Relaxed point defects in K2Sr14Ge3Te9 (P2)

Each is one defect in a periodic cell, named by the atoms that it adds and removes. Nearby atoms may have rearranged, and its site needn't be the most stable one. Unless it was free, the lattice is the bulk crystal's, which may come from another functional.

One Te vacancy (Ge9K6Sr42Te26), relaxed in r2SCAN+rVV10:
83
Lattice="0.1034 9.8686 -9.8405 -9.8081 19.7373 -9.7873 9.7047 0 19.6278" pbc="T T T"
Sr -6.493 25.532 -13.945
Te -7.228 22.302 -13.521
Sr -4.046 17.998 -11.726
K -6.455 23.883 -10.48
Sr -8.121 20.427 -10.416
Te -4.845 20.814 -9.817
K -3.223 14.013 -9.157
K -3.184 24.086 -9.126
Te -2.444 17.272 -8.629
Sr -5.657 17.995 -7.922
Ge 1.263 9.912 -7.435
Te -6.231 14.762 -7.216
Sr 0.757 12.903 -6.758
Sr -5.688 21.33 -6.625
Te -2.482 12.433 -6.122
Te -2.475 22.323 -6.112
Sr -3.215 15.673 -5.72
Sr -3.204 25.572 -5.66
Sr -1.756 19.155 -5.467
Sr -1.764 9.273 -5.445
Te 0.065 15.941 -4.964
Te 0.048 6.08 -4.924
Ge -4.9 18.513 -4.918
Sr 1.873 9.279 -4.401
Sr -4.107 11.458 -3.175
Sr -4.108 21.323 -3.175
Sr -0.648 12.89 -3.098
Sr -0.652 22.758 -3.073
Te -3.568 14.764 -2.598
Te -3.575 24.628 -2.563
Ge -1.156 9.913 -2.407
Ge -1.178 19.754 -2.391
Sr -0.629 16.73 -1.877
Sr -4.148 17.983 -1.938
Sr -0.66 6.889 -1.811
Sr -0.654 26.619 -1.785
Te 2.56 7.386 -1.24
K 3.338 14.013 -0.68
Sr 1.692 10.54 -0.641
Sr 1.654 20.419 -0.622
Te 0.012 3.888 0
Te -0.007 13.764 -0.007
Te 0.016 23.612 -0.002
Sr -1.698 10.586 0.625
Sr -1.742 20.219 0.688
Sr 0.674 6.903 1.779
Sr 0.537 16.77 1.792
Sr 0.657 26.624 1.806
Sr 4.194 8.104 1.864
Ge 1.172 9.921 2.402
Ge 1.117 19.753 2.419
Te 3.603 4.906 2.575
Te 3.569 14.748 2.581
Sr 0.656 12.909 3.091
Sr 0.63 22.76 3.079
Sr 4.111 11.44 3.171
Sr -1.843 19.164 4.466
Ge 4.929 8.629 4.884
Te -0.043 15.949 4.944
Ge 4.902 18.507 4.888
Sr 1.781 9.271 5.441
Sr 1.778 19.133 5.46
Sr 3.223 5.794 5.694
Sr 3.216 15.659 5.701
Te 2.486 2.568 6.117
Te 2.478 12.425 6.121
Sr 5.695 11.46 6.633
Te 6.232 14.77 7.211
Sr 5.659 8.118 7.92
Te 2.451 7.392 8.599
Te 2.458 17.265 8.619
K 3.235 14.015 9.15
Te 4.861 1.003 9.809
Te 4.833 10.902 9.823
Sr 8.108 10.542 10.447
K 6.505 4.095 10.481
Te 7.241 7.373 11.013
Sr 4.004 8.094 11.724
Sr 4 11.445 13.013
Te 7.218 2.564 13.535
Sr 6.479 5.799 13.925
Sr 9.055 3.033 16.548
Ge 8.545 0.048 17.262
